Relaxed structures from a DFT study of interstitial O in a stack of amorphous HfO2 between Ti3AlC(001) electrodes

They can include metastable forms and reference structures, such as a clean host or a free molecule. Learned potentials proposed many of the starting structures, and made any amorphous part.

A periodic cell (Al24C16Hf63O127Ti56, net moment 0.8 μB), relaxed in r2SCAN:
286
Lattice="11.7866 0 0 0 11.7866 0 0.6227 -0.4848 26.7096" pbc="T T T"
Al 10.195 2.455 0.037
Ti 1.805 8.124 0.008
Al 7.437 11.084 0.009
Al 4.402 2.106 0.051
Al 1.644 10.846 0.057
Al 7.401 5.137 0.241
Al 4.529 7.975 0.202
Ti 3.003 3.61 1.817
Ti 11.789 6.695 1.779
Ti 8.967 9.573 1.756
Ti 5.93 0.725 1.946
Ti 8.916 0.788 1.931
Ti 0.074 3.717 1.923
Ti 8.954 6.69 1.948
Ti 2.979 0.654 2.043
C 1.527 2.173 1.988
C 4.471 5.114 2.044
C 10.358 5.177 1.955
C 7.466 8.109 1.962
Ti 0.114 9.609 1.985
Ti 6.025 9.602 1.983
C 4.482 11.004 1.986
C 10.384 11.059 1.993
C 7.409 2.213 2.056
Ti 8.887 3.705 2.129
Ti 2.936 6.51 2.075
C 1.54 8.072 2.079
Ti 0.054 0.734 2.216
Ti 5.931 3.64 2.151
Ti 5.968 6.623 2.227
Ti 3.085 9.477 2.224
Ti 7.563 8.265 4.049
Ti 7.401 2.058 4.13
Al 4.481 2.166 4.109
Al 10.361 2.239 4.099
Ti 1.621 2.305 4.071
Al 1.376 4.972 4.088
Ti 4.294 5.035 4.122
Al 7.47 5.129 4.097
Ti 10.505 5.267 4.064
O 2.681 6.264 4.125
Ti 1.45 7.876 4.125
Al 10.401 8.131 4.051
Al 4.634 8.189 4.1
Al 1.531 11.016 4.106
Ti 10.229 11 4.085
Ti 4.632 11.105 4.101
Al 7.442 11.062 4.092
Ti 5.957 6.619 5.949
Ti 3.071 9.504 6.012
Ti 2.997 0.694 6.139
Ti 11.777 0.798 6.059
C 1.526 2.184 6.111
Ti 8.962 3.626 6.139
Ti 5.977 3.665 6.137
C 10.377 5.164 6.138
Ti 8.919 6.65 6.055
C 7.426 8.102 6.119
Ti 11.838 9.575 6.124
C 7.417 2.196 6.209
C 4.486 5.115 6.21
Ti 2.966 6.531 6.16
C 1.543 8.085 6.196
C 4.477 11.018 6.201
C 10.369 11.069 6.163
Ti 5.916 0.742 6.337
Ti 11.902 3.728 6.31
Ti 6.013 9.621 6.262
Ti 8.873 9.61 6.3
Ti 8.851 0.706 6.357
Ti 3.104 3.532 6.377
Ti 11.83 6.638 6.431
Al 7.447 5.209 7.942
Al 4.557 7.924 7.968
Al 1.489 11.074 7.956
Al 1.693 5.115 8.098
Al 10.289 8.109 8.07
Al 4.427 2.005 8.24
Ti 1.513 2.072 8.167
Al 10.385 2.24 8.213
Ti 10.165 5.215 8.208
Ti 7.416 7.915 8.201
Ti 1.788 8.462 8.211
Al 7.33 11.108 8.248
Ti 7.41 2.428 8.288
Ti 4.845 5.055 8.304
Ti 4.214 10.893 8.316
Ti 10.406 10.949 8.277
O 4.087 1.128 9.935
O 1.635 5.299 9.924
Hf 11.927 6.912 9.943
O 6.724 11.203 9.966
O 1.282 2.261 10.094
O 10.545 2.628 10.059
O 10.659 5.314 10.107
Hf 3.383 6.568 10.227
O 7.409 8.094 10.242
O 4.195 10.082 10.158
O 10.213 10.788 10.244
O 7.317 2.417 10.284
O 4.734 4.963 10.616
O 1.866 8.058 10.597
Hf 6.553 6.151 10.788
Hf 9.339 8.966 10.778
O 1.357 -0.193 10.938
Hf 11.258 0.699 10.861
Hf 0.267 3.953 10.87
Hf 5.949 1.027 11.01
Hf 5.952 9.534 11.06
O 4.994 7.543 11.161
Hf 2.482 9.964 11.188
O 8.279 5.232 11.416
O 10.93 7.922 11.421
Hf 2.686 1.591 11.456
Hf 8.697 3.146 11.664
O 9.537 1.328 11.824
O 0.395 5.858 12
O 8.09 10.093 12.021
O 4.538 2.427 12.101
O 2.155 3.598 12.139
O 5.402 11.181 12.176
O 10.568 3.954 12.39
Hf 10.053 6.053 12.439
O 8.729 7.642 12.51
O 0.79 1.616 12.582
O 3.08 6.324 12.588
O 2.972 -0.052 12.744
O 7.146 1.079 12.661
Hf 4.121 4.312 12.678
O 10.989 11.399 12.688
O 3.67 9.203 12.756
O 1.119 9.537 12.837
O 6.183 8.689 12.921
Hf 8.964 -0.148 13.03
O 5.749 5.661 12.99
Hf 1.111 7.507 12.978
O 7.577 3.49 13.277
Hf 4.613 7.526 13.462
Hf 1.018 11.474 13.546
Hf 7.883 8.73 13.936
O 11.181 7.056 13.996
Hf 4.58 10.828 13.985
Hf 1.048 3.095 14.057
O 9.548 9.953 14.249
O 9.133 5.546 14.344
Hf 6.779 1.887 14.493
O 2.973 4.006 14.496
O 8.705 1.038 14.624
Hf 7.041 5.028 14.594
O 6.827 10.603 14.566
O 5.432 3.527 14.699
O 4.845 0.975 14.759
O 11.244 2.306 14.791
O 2.037 7.594 14.773
O 6.894 7.206 14.941
O 2.058 1.568 15.012
O 4.649 8.966 15.154
O 2.725 10.734 15.208
O 0.712 4.937 15.267
O 4.324 6.51 15.331
O 11.994 11.128 15.361
Hf 10.663 5.902 15.658
Hf 3.822 2.539 15.773
O 7.955 3.232 15.761
Hf 2.559 5.685 15.884
Hf 10.588 9.809 15.943
Hf 9.818 1.984 16.032
Hf 2.82 8.893 16.118
O 8.594 8.98 16.336
Hf 7.555 10.836 16.427
O 9.561 -0.274 16.545
O 6.795 0.923 16.471
O 10.247 4.008 16.601
O 6.616 5.258 16.644
O 11.121 7.843 16.633
Hf 5.784 7.516 16.679
Hf 1.671 0.084 16.816
O 3.48 4.327 16.995
O 9.183 6.278 17.035
O 6.161 9.658 17.242
O 2.008 7.095 17.35
O 1.367 9.822 17.29
O 11.522 1.058 17.369
O 2.253 2.066 17.433
Hf 8.405 4.438 17.405
O 4.927 2.384 17.593
O 3.658 -0.182 17.676
O 3.958 8.697 17.847
O 8.966 1.929 18.01
O 4.74 6.382 17.971
Hf 9.107 8.003 18.122
O 10.442 9.768 18.135
O 7.128 7.402 18.279
Hf 6.902 1.502 18.367
Hf 5.029 4.414 18.405
Hf 0.471 8.35 18.4
O 7.87 11.427 18.501
Hf 9.909 0.029 18.594
Hf 0.565 2.44 18.715
O 6.996 3.538 18.7
Hf 4.936 10.336 18.719
O 1.645 0.306 19.139
Hf 3.524 1.472 19.053
O 11.809 4.305 19.091
O 8.948 4.968 19.306
Hf 3.328 7.123 19.279
O 10.716 7.251 19.379
O 5.44 0.504 19.493
O 10.874 1.566 19.825
O 3.529 5.192 19.794
O 1.471 7.436 19.895
O 2.046 2.748 20.006
O 8.502 8.571 19.992
O 4.799 2.99 20.099
O 6.086 5.356 20.125
O 0.471 9.697 20.06
Hf 10.672 5.34 20.238
O 6.202 9.585 20.186
Hf 6.741 7.391 20.293
O 3.575 9.978 20.275
O 9.378 -0.363 20.647
O 7.656 1.927 20.738
Hf 7.653 4.094 20.673
O 4.692 7.622 20.697
Hf 1.854 10.985 20.932
O 3.454 0.883 21.119
Hf 9.627 1.541 21.337
O 9.671 3.689 21.435
O 8.077 6.129 21.421
Hf 8.03 10.022 21.354
Hf 11.628 8.347 21.494
Hf 5.369 1.526 21.58
Hf 4.528 4.795 21.551
O 0.841 0.747 21.814
O 11.312 6.23 21.913
Hf 4.83 9.462 21.934
Hf 1.917 2.451 21.984
O 6.187 11.322 22.065
O 6.275 3.497 22.214
O 6.87 8.406 22.264
O 9.824 8.88 22.262
O 3.734 3.147 22.503
O 0.582 3.843 22.603
O 3.059 5.651 22.633
O 1.374 7.71 22.56
O 0.65 10.106 22.599
O 5.674 6.041 22.843
O 3.201 10.56 22.759
O 10.517 1.667 23.092
Hf 7.524 6.621 23.293
O 8.36 10.698 23.279
Hf 1.122 5.825 23.408
O 4.027 8.262 23.363
O 5.123 1.337 23.648
Hf 10.413 3.814 23.561
O 8.419 4.646 23.658
Hf 12.086 0.218 23.771
O 2.17 1.53 23.901
Hf 2.074 9.018 23.92
Hf 6.885 -0.082 24.177
Hf 6.851 3.532 24.283
Hf 4.16 6.439 24.299
Hf 9.679 9.272 24.283
Hf 3.66 -0.031 24.587
O 7.717 1.765 24.58
O 11.293 5.309 24.585
O 5.307 10.522 24.566
Hf 3.559 2.987 24.721
O 4.992 4.443 24.654
O 8.437 7.693 24.688
O 11.391 8.264 24.725
O 10.692 10.933 24.677
O 2.2 7.09 24.809
O 2.236 4.53 24.858
O 1.734 10.894 24.902
O 10.329 3.085 25.367
O 11.951 1.027 25.678
Ti 10.917 4.689 26.538
Al 11.233 7.789 26.5
Ti 7.882 7.475 26.589
Ti 5.145 10.263 26.598
Ti 11.12 10.998 26.648
Ti 1.826 1.515 26.654
Ti 7.967 1.814 26.679
Al 2.102 4.611 26.702
Ti 5.387 4.709 26.686

A periodic cell (Al24C16Hf63O127Ti56, net moment 0.7 μB), relaxed in r2SCAN:
286
Lattice="11.7866 0 0 0 11.7866 0 0.6227 -0.4848 26.7096" pbc="T T T"
Al 10.19 2.455 0.028
Ti 1.825 8.115 0.009
Al 4.409 2.164 0.069
Al 1.625 10.849 0.088
Al 7.401 5.139 0.232
Al 4.542 7.978 0.171
Ti 8.882 9.615 1.732
Ti 0.096 6.591 1.782
Ti 5.968 0.689 1.932
Ti 8.95 0.822 1.932
Ti 2.961 3.699 1.854
Ti 11.825 3.675 1.935
Ti 8.998 6.727 1.9
Ti 3.033 0.715 2.021
C 1.544 2.191 1.99
C 4.484 5.126 2.036
C 10.36 5.17 1.96
C 7.45 8.093 1.968
Ti 0.048 9.544 2.026
Ti 5.976 9.554 2.007
C 4.481 11.009 1.991
C 10.377 11.055 1.987
C 7.41 2.212 2.057
Ti 5.903 3.616 2.135
Ti 8.864 3.726 2.125
Ti 2.993 6.568 2.051
C 1.539 8.072 2.072
Ti 0.111 0.691 2.226
Ti 5.995 6.592 2.203
Ti 3.043 9.519 2.235
Al 10.238 7.957 4.038
Ti 7.379 2.073 4.13
Al 4.482 2.164 4.107
Al 10.359 2.225 4.095
Ti 1.613 2.353 4.069
Ti 4.351 5.015 4.119
Al 1.533 5.14 4.1
Al 7.471 5.13 4.102
Ti 10.544 5.229 4.066
Ti 1.341 7.981 4.117
Al 4.501 8.062 4.104
Ti 7.529 8.273 4.053
O 11.521 9.265 4.076
Ti 10.272 10.905 4.08
Al 1.669 11.144 4.109
Ti 4.649 11.095 4.104
Al 7.456 11.062 4.088
Ti 11.822 0.76 6.012
Ti 5.977 6.591 5.972
Ti 3.023 9.553 6.004
C 1.536 2.199 6.108
Ti 8.942 3.644 6.133
C 10.383 5.158 6.139
Ti 8.941 6.663 6.076
C 7.412 8.086 6.122
Ti 11.79 9.529 6.102
Ti 3.053 0.754 6.15
C 7.422 2.195 6.209
Ti 5.936 3.624 6.173
C 4.495 5.125 6.213
Ti 3 6.568 6.182
C 1.539 8.092 6.192
Ti 5.969 9.581 6.248
C 4.479 11.018 6.207
C 10.362 11.058 6.16
Ti 5.96 0.702 6.335
Ti 8.89 0.738 6.34
Ti 3.064 3.608 6.345
Ti 11.875 3.694 6.301
Ti 11.895 6.576 6.438
Ti 8.804 9.64 6.365
Al 7.453 5.202 7.949
Al 1.486 11.071 7.929
Al 4.565 7.926 7.989
Al 1.708 5.107 8.112
Al 10.309 8.101 8.059
Al 4.434 2.023 8.22
Ti 1.51 2.062 8.159
Al 10.394 2.229 8.217
Ti 10.177 5.202 8.209
Ti 7.424 7.914 8.21
Ti 1.787 8.46 8.209
Ti 7.413 2.427 8.29
Ti 4.849 5.049 8.314
Ti 4.204 10.929 8.322
Ti 10.418 10.957 8.28
Al 7.329 11.109 8.252
O 4.092 1.12 9.924
O 1.64 5.295 9.93
Hf 11.933 6.909 9.942
O 6.718 11.195 9.965
O 1.282 2.261 10.088
O 10.543 2.636 10.065
O 10.663 5.313 10.112
Hf 3.389 6.566 10.228
O 7.412 8.091 10.246
O 4.187 10.081 10.155
O 10.209 10.791 10.242
O 7.325 2.408 10.286
O 4.737 4.959 10.622
O 1.869 8.057 10.598
Hf 6.554 6.147 10.792
Hf 9.341 8.966 10.775
O 1.355 -0.193 10.942
Hf 11.257 0.7 10.862
Hf 0.273 3.952 10.875
Hf 5.95 1.025 11.011
Hf 5.947 9.531 11.058
O 4.995 7.541 11.164
Hf 2.48 9.963 11.192
Hf 2.688 1.587 11.448
O 8.286 5.237 11.418
O 10.932 7.921 11.418
Hf 8.711 3.152 11.653
O 9.535 1.33 11.828
O 0.4 5.86 12.001
O 8.09 10.092 12.019
O 4.541 2.42 12.094
O 2.161 3.592 12.138
O 5.396 11.176 12.172
O 10.578 3.956 12.398
Hf 10.059 6.057 12.439
O 8.735 7.645 12.511
O 0.788 1.618 12.577
O 3.085 6.319 12.59
O 2.971 -0.053 12.743
O 7.139 1.065 12.665
Hf 4.128 4.305 12.683
O 10.988 11.399 12.687
O 3.668 9.2 12.757
O 1.118 9.537 12.84
O 6.182 8.69 12.92
Hf 8.962 -0.149 13.028
O 5.757 5.66 12.984
Hf 1.117 7.507 12.979
O 7.584 3.484 13.268
Hf 4.615 7.522 13.462
Hf 1.017 11.477 13.545
Hf 7.883 8.729 13.935
O 11.184 7.058 13.997
Hf 4.58 10.825 13.984
Hf 1.045 3.095 14.054
O 9.136 5.547 14.342
O 9.546 9.954 14.25
Hf 6.778 1.886 14.488
O 2.969 4.002 14.496
O 8.703 1.035 14.625
Hf 7.048 5.024 14.588
O 6.822 10.601 14.566
O 5.428 3.527 14.681
O 4.842 0.974 14.756
O 11.245 2.3 14.79
O 2.04 7.592 14.774
O 6.895 7.204 14.937
O 2.056 1.564 15.007
O 4.647 8.96 15.154
O 2.725 10.733 15.209
O 0.712 4.936 15.268
O 4.327 6.501 15.326
O 11.993 11.125 15.361
Hf 10.665 5.903 15.658
Hf 3.817 2.535 15.771
O 7.952 3.234 15.756
Hf 2.56 5.683 15.884
Hf 10.587 9.807 15.943
Hf 9.817 1.982 16.03
Hf 2.819 8.894 16.12
O 8.594 8.979 16.336
Hf 7.554 10.836 16.424
O 9.56 -0.275 16.545
O 6.793 0.922 16.468
O 10.246 4.006 16.597
O 6.618 5.258 16.638
O 11.12 7.842 16.634
Hf 5.786 7.511 16.676
Hf 1.668 0.083 16.815
O 3.479 4.323 16.992
O 9.183 6.276 17.035
O 6.16 9.657 17.24
O 1.365 9.822 17.291
O 11.519 1.058 17.367
O 2.252 2.065 17.427
Hf 8.404 4.436 17.403
O 2.007 7.094 17.351
O 4.926 2.382 17.589
O 3.657 -0.183 17.674
O 3.956 8.698 17.847
O 8.961 1.931 18.005
O 4.737 6.379 17.964
Hf 9.106 8.001 18.122
O 10.441 9.767 18.136
O 7.125 7.401 18.279
Hf 6.898 1.502 18.364
Hf 5.027 4.413 18.402
Hf 0.468 8.351 18.403
O 7.867 11.428 18.498
Hf 9.906 0.03 18.592
Hf 0.561 2.441 18.712
O 6.993 3.537 18.698
Hf 4.937 10.336 18.716
O 1.642 0.306 19.136
Hf 3.521 1.47 19.05
O 11.805 4.306 19.09
O 8.946 4.966 19.304
Hf 3.325 7.122 19.273
O 10.715 7.25 19.378
O 5.437 0.504 19.492
O 10.868 1.57 19.821
O 3.526 5.191 19.788
O 1.472 7.44 19.898
O 2.043 2.749 20
O 8.502 8.568 19.993
O 4.795 2.988 20.094
O 6.083 5.357 20.12
O 0.467 9.699 20.064
Hf 10.669 5.339 20.239
O 6.203 9.59 20.184
Hf 6.738 7.391 20.296
O 3.573 9.986 20.273
O 9.375 -0.363 20.644
O 7.652 1.927 20.74
Hf 7.65 4.094 20.671
O 4.689 7.628 20.688
Hf 1.851 10.989 20.935
O 3.448 0.885 21.117
Hf 9.624 1.54 21.336
O 9.666 3.689 21.435
O 8.076 6.127 21.42
Hf 8.031 10.018 21.356
Hf 4.522 4.798 21.547
Hf 11.622 8.351 21.5
Hf 5.36 1.529 21.58
O 0.829 0.75 21.807
O 11.309 6.236 21.911
Hf 4.824 9.473 21.925
Hf 1.907 2.454 21.978
O 6.168 11.318 22.074
O 6.266 3.5 22.207
O 6.87 8.408 22.262
O 9.82 8.887 22.268
O 3.727 3.148 22.494
O 0.57 3.845 22.593
O 3.052 5.656 22.626
O 1.365 7.718 22.572
O 0.648 10.111 22.607
O 5.669 6.051 22.825
O 3.198 10.57 22.763
O 10.512 1.667 23.093
Hf 7.52 6.615 23.293
O 8.36 10.711 23.274
Hf 1.119 5.826 23.407
O 4.026 8.275 23.358
Hf 10.403 3.814 23.56
O 5.127 1.357 23.657
O 8.403 4.637 23.658
Hf 12.083 0.22 23.769
O 2.168 1.528 23.884
Hf 2.075 9.022 23.93
Hf 6.884 -0.081 24.179
Hf 6.834 3.512 24.276
Hf 4.166 6.454 24.289
Hf 9.673 9.278 24.292
Hf 3.648 -0.019 24.598
O 7.721 1.759 24.59
O 4.983 4.454 24.637
O 11.288 5.307 24.581
O 5.294 10.546 24.593
Hf 3.556 2.99 24.708
O 8.434 7.691 24.682
O 11.367 8.255 24.747
O 10.697 10.932 24.688
O 2.219 4.515 24.843
O 2.202 7.086 24.807
O 1.732 10.898 24.911
O 10.318 3.085 25.365
O 11.954 1.038 25.672
Ti 10.929 4.683 26.538
Al 11.217 7.766 26.519
Ti 7.893 7.493 26.583
Ti 5.127 10.253 26.608
Ti 1.821 1.51 26.665
Ti 7.962 1.824 26.68
Al 2.098 4.601 26.683
Ti 5.387 4.704 26.67
Al 8.046 10.6 26.7
Ti 11.146 11.004 26.656

A periodic cell (Al24C16Hf63O127Ti56, net moment 1.4 μB), relaxed in r2SCAN:
286
Lattice="11.7866 0 0 0 11.7866 0 0.6227 -0.4848 26.7096" pbc="T T T"
Al 10.187 2.458 0.03
Ti 1.814 8.111 0.006
Al 4.368 2.105 0.074
Al 1.634 10.856 0.078
Al 4.542 7.982 0.178
Al 7.41 5.148 0.254
Ti 8.917 9.655 1.725
Ti 0.135 6.621 1.78
Ti 5.958 0.675 1.941
Ti 8.944 0.824 1.932
Ti 2.95 3.686 1.852
Ti 11.82 3.673 1.937
C 10.377 5.189 1.95
C 1.534 2.184 1.992
C 4.477 5.113 2.038
Ti 2.993 6.558 2.043
Ti 9.022 6.745 1.981
C 7.474 8.11 1.957
Ti 0.073 9.568 1.968
Ti 5.977 9.551 2.008
C 4.475 10.999 1.991
C 10.391 11.076 1.995
Ti 3.001 0.684 2.067
C 7.399 2.201 2.057
Ti 5.875 3.586 2.097
Ti 8.848 3.735 2.148
C 1.559 8.091 2.081
Ti 0.089 0.711 2.219
Ti 6.004 6.578 2.225
Ti 3.059 9.503 2.218
O 9.254 6.965 4.029
Ti 7.617 8.211 4.046
Al 10.543 8.276 4.05
Ti 7.379 2.037 4.13
Al 4.475 2.158 4.108
Al 10.35 2.242 4.097
Ti 1.61 2.325 4.07
Ti 4.326 5.016 4.12
Al 7.326 4.988 4.12
Al 1.507 5.113 4.098
Ti 10.487 5.316 4.057
Ti 1.453 7.904 4.131
Al 4.512 8.058 4.106
Al 1.527 11.009 4.112
Al 7.426 11.034 4.091
Ti 10.202 11.006 4.085
Ti 4.618 11.091 4.105
Ti 11.798 0.78 6.04
Ti 5.988 6.571 5.959
Ti 8.965 6.685 6.034
Ti 3.041 9.533 6.027
Ti 3.02 0.723 6.132
C 1.527 2.192 6.106
Ti 8.916 3.664 6.107
C 10.39 5.177 6.129
C 7.433 8.093 6.113
Ti 11.817 9.55 6.135
C 7.414 2.185 6.21
Ti 5.902 3.589 6.199
C 4.488 5.113 6.215
Ti 2.998 6.553 6.206
C 1.561 8.097 6.206
Ti 5.968 9.569 6.239
C 4.472 11.009 6.206
C 10.373 11.075 6.164
Ti 5.949 0.688 6.336
Ti 3.05 3.598 6.346
Ti 11.863 3.694 6.294
Ti 8.878 0.734 6.353
Ti 11.918 6.603 6.44
Ti 8.832 9.664 6.358
Al 7.447 5.203 7.937
Al 1.485 11.076 7.948
Al 4.574 7.92 7.987
Al 1.697 5.096 8.116
Al 10.304 8.1 8.055
Al 4.42 2.01 8.213
Ti 1.503 2.061 8.161
Al 10.385 2.24 8.212
Ti 10.167 5.212 8.2
Ti 7.419 7.906 8.203
Ti 1.786 8.464 8.224
Ti 7.412 2.42 8.287
Ti 4.839 5.046 8.313
Ti 4.2 10.921 8.324
Ti 10.412 10.955 8.279
Al 7.323 11.102 8.251
O 4.09 1.124 9.922
O 1.635 5.291 9.933
Hf 11.926 6.902 9.94
O 6.714 11.191 9.965
O 1.277 2.26 10.089
O 10.541 2.628 10.06
O 10.658 5.303 10.101
Hf 3.385 6.565 10.228
O 7.406 8.092 10.238
O 4.186 10.077 10.156
O 10.207 10.787 10.245
O 7.315 2.41 10.282
O 4.734 4.956 10.619
O 1.863 8.055 10.598
Hf 6.551 6.147 10.786
Hf 9.333 8.964 10.77
O 1.353 -0.195 10.941
Hf 11.254 0.696 10.86
Hf 0.263 3.949 10.876
Hf 5.946 1.023 11.009
Hf 5.944 9.529 11.062
O 4.993 7.538 11.166
Hf 2.477 9.961 11.191
Hf 2.684 1.587 11.449
O 8.278 5.23 11.415
O 10.921 7.915 11.412
Hf 8.697 3.145 11.659
O 9.534 1.327 11.826
O 0.39 5.856 12
O 8.088 10.089 12.019
O 4.536 2.419 12.094
O 2.156 3.592 12.139
O 5.396 11.177 12.174
O 10.565 3.953 12.393
Hf 10.049 6.053 12.44
O 8.724 7.641 12.507
O 0.787 1.616 12.579
O 3.079 6.318 12.588
O 2.969 -0.054 12.742
O 7.141 1.071 12.66
Hf 4.122 4.305 12.679
O 10.986 11.397 12.688
O 3.667 9.198 12.756
O 1.115 9.533 12.839
O 6.178 8.69 12.923
Hf 8.961 -0.151 13.027
O 5.748 5.658 12.989
Hf 1.112 7.504 12.978
O 7.576 3.485 13.273
Hf 4.611 7.521 13.463
Hf 1.016 11.473 13.546
Hf 7.88 8.727 13.934
O 11.178 7.057 13.995
Hf 4.577 10.823 13.985
Hf 1.046 3.091 14.057
O 9.544 9.951 14.249
O 9.131 5.546 14.343
Hf 6.776 1.884 14.49
O 2.97 4.001 14.496
O 8.702 1.034 14.623
Hf 7.041 5.024 14.591
O 6.822 10.601 14.567
O 5.429 3.523 14.692
O 4.842 0.972 14.758
O 11.244 2.299 14.79
O 2.037 7.59 14.772
O 6.891 7.203 14.939
O 2.056 1.562 15.01
O 4.646 8.961 15.154
O 2.723 10.73 15.208
O 0.709 4.934 15.265
O 4.322 6.505 15.332
O 11.992 11.124 15.361
Hf 10.662 5.901 15.657
Hf 3.818 2.535 15.773
O 7.952 3.231 15.758
Hf 2.557 5.681 15.884
Hf 10.585 9.806 15.941
Hf 9.815 1.981 16.03
Hf 2.818 8.89 16.119
O 8.592 8.979 16.336
Hf 7.553 10.835 16.425
O 9.558 -0.276 16.544
O 6.793 0.922 16.47
O 10.245 4.006 16.597
O 6.615 5.256 16.641
O 11.119 7.84 16.634
Hf 5.784 7.512 16.678
Hf 1.669 0.081 16.816
O 3.479 4.324 16.994
O 9.183 6.276 17.035
O 6.159 9.657 17.242
O 2.007 7.092 17.349
O 1.367 9.82 17.292
O 11.52 1.056 17.368
O 2.252 2.063 17.43
Hf 8.403 4.436 17.403
O 4.925 2.382 17.593
O 3.656 -0.184 17.675
O 3.955 8.695 17.847
O 8.963 1.929 18.006
O 4.74 6.38 17.97
Hf 9.106 8.002 18.122
O 10.441 9.766 18.134
O 7.127 7.4 18.278
Hf 6.9 1.5 18.367
Hf 5.027 4.412 18.403
Hf 0.469 8.348 18.401
O 7.867 11.427 18.501
Hf 9.907 0.028 18.592
Hf 0.562 2.439 18.712
O 6.994 3.537 18.698
Hf 4.934 10.334 18.718
O 1.642 0.304 19.138
Hf 3.522 1.469 19.052
O 11.807 4.304 19.09
O 8.948 4.964 19.304
Hf 3.326 7.121 19.278
O 10.714 7.251 19.382
O 5.437 0.502 19.493
O 10.87 1.567 19.823
O 3.528 5.189 19.791
O 1.47 7.434 19.895
O 2.045 2.748 20.001
O 8.499 8.573 19.991
O 4.8 2.988 20.099
O 6.085 5.355 20.123
O 0.467 9.694 20.062
Hf 10.67 5.337 20.238
O 6.198 9.585 20.186
Hf 6.739 7.392 20.291
O 3.572 9.978 20.274
O 9.377 -0.364 20.646
O 7.655 1.927 20.737
Hf 7.652 4.094 20.671
O 4.69 7.62 20.697
Hf 1.849 10.983 20.933
O 3.45 0.882 21.118
Hf 9.626 1.54 21.337
O 9.67 3.689 21.435
O 8.075 6.132 21.417
Hf 8.026 10.025 21.354
Hf 4.529 4.794 21.548
Hf 11.618 8.347 21.495
Hf 5.364 1.525 21.583
O 0.834 0.746 21.81
O 11.307 6.228 21.914
Hf 4.824 9.463 21.932
Hf 1.916 2.447 21.978
O 6.18 11.321 22.065
O 6.277 3.496 22.216
O 6.867 8.41 22.265
O 9.816 8.88 22.268
O 3.733 3.146 22.498
O 0.582 3.842 22.595
O 3.06 5.654 22.625
O 1.367 7.712 22.56
O 0.642 10.106 22.602
O 5.678 6.036 22.842
O 3.193 10.557 22.76
O 10.516 1.669 23.093
Hf 7.525 6.632 23.29
O 8.358 10.71 23.276
Hf 1.124 5.823 23.402
O 4.024 8.262 23.361
O 5.105 1.33 23.649
Hf 10.416 3.816 23.558
O 8.43 4.661 23.652
Hf 12.085 0.22 23.77
O 2.167 1.526 23.893
Hf 2.064 9.017 23.922
Hf 6.877 -0.079 24.177
Hf 6.864 3.557 24.282
Hf 4.163 6.442 24.294
Hf 9.675 9.28 24.289
Hf 3.654 -0.034 24.592
O 7.695 1.777 24.582
O 11.302 5.307 24.587
O 5.302 10.522 24.57
Hf 3.56 2.98 24.71
O 4.995 4.434 24.657
O 8.441 7.695 24.69
O 11.384 8.269 24.738
O 10.69 10.941 24.682
O 2.24 4.522 24.841
O 2.197 7.087 24.805
O 1.726 10.887 24.909
O 10.319 3.088 25.364
O 11.953 1.038 25.674
Ti 10.916 4.689 26.542
Al 11.227 7.779 26.512
Ti 7.89 7.472 26.588
Ti 5.129 10.263 26.602
Ti 1.823 1.511 26.661
Ti 7.953 1.836 26.681
Al 2.097 4.597 26.68
Ti 5.387 4.724 26.681
Al 8.046 10.609 26.699
Ti 11.131 11.006 26.65
